Relaxed crystal structures

Cs2CuI3 (Cmcm), relaxed in r2SCAN+rVV10:
{"group": "Cmcm", "cell": {"a": 4.578, "b": 25.343, "c": 8.507}, "sites": [["Cs", "4c", 0, 0.0075, 0.25], ["Cs", "4c", 0, 0.8191, 0.25], ["Cu", "4c", 0, 0.6455, 0.25], ["I", "4c", 0, 0.2001, 0.25], ["I", "8f", 0, 0.4109, 0.0078]]}

CsCaI3 (Pnma), relaxed in r2SCAN+rVV10:
{"group": "Pnma", "cell": {"a": 8.679, "b": 12.233, "c": 8.396}, "sites": [["Ca", "4b", 0, 0, 0.5], ["Cs", "4c", 0.0621, 0.25, 0.9796], ["I", "4c", 0.5009, 0.25, 0.0618], ["I", "8d", 0.2988, 0.0307, 0.6986]]}

Cs2IBr (Fm-3m), relaxed in r2SCAN+rVV10:
{"group": "Fm-3m", "cell": {"a": 8.825}, "sites": [["Cs", "8c", 0.25, 0.25, 0.25], ["Br", "4a", 0, 0, 0], ["I", "4b", 0.5, 0.5, 0.5]]}

Cs2ICl (Fm-3m), relaxed in r2SCAN+rVV10:
{"group": "Fm-3m", "cell": {"a": 8.698}, "sites": [["Cs", "8c", 0.25, 0.25, 0.25], ["Cl", "4a", 0, 0, 0], ["I", "4b", 0.5, 0.5, 0.5]]}

Cs2ICl (I4/mmm), relaxed in r2SCAN+rVV10:
{"group": "I4/mmm", "cell": {"a": 6.146, "c": 17.432}, "sites": [["Cs", "4c", 0, 0.5, 0], ["Cs", "4d", 0, 0.5, 0.25], ["I", "4e", 0, 0, 0.1259], ["Cl", "4e", 0, 0, 0.3761]]}

Cs2ICl (R-3m), relaxed in r2SCAN+rVV10:
{"group": "R-3m", "cell": {"a": 6.103, "c": 30.416}, "sites": [["Cs", "3a", 0, 0, 0], ["Cs", "3b", 0, 0, 0.5], ["Cs", "6c", 0, 0, 0.2404], ["Cl", "6c", 0, 0, 0.1269], ["I", "6c", 0, 0, 0.3764]]}

Cs3I2Cl (P-3m1), relaxed in r2SCAN+rVV10:
{"group": "P-3m1", "cell": {"a": 6.213, "c": 7.723}, "sites": [["Cl", "1a", 0, 0, 0], ["Cs", "1b", 0, 0, 0.5], ["I", "2d", "1/3", "2/3", 0.3354], ["Cs", "2d", "1/3", "2/3", 0.8487]]}

Cs2IBr (P4/mmm), relaxed in r2SCAN+rVV10:
{"group": "P4/mmm", "cell": {"a": 4.397, "c": 8.814}, "sites": [["I", "1a", 0, 0, 0], ["Br", "1b", 0, 0, 0.5], ["Cs", "2h", 0.5, 0.5, 0.2644]]}

Cs2IBr (Pmma), relaxed in r2SCAN+rVV10:
{"group": "Pmma", "cell": {"a": 6.265, "b": 4.408, "c": 12.398}, "sites": [["I", "2e", 0.25, 0, 0.1276], ["Br", "2e", 0.25, 0, 0.6211], ["Cs", "2f", 0.25, 0.5, 0.8636], ["Cs", "2f", 0.25, 0.5, 0.3849]]}
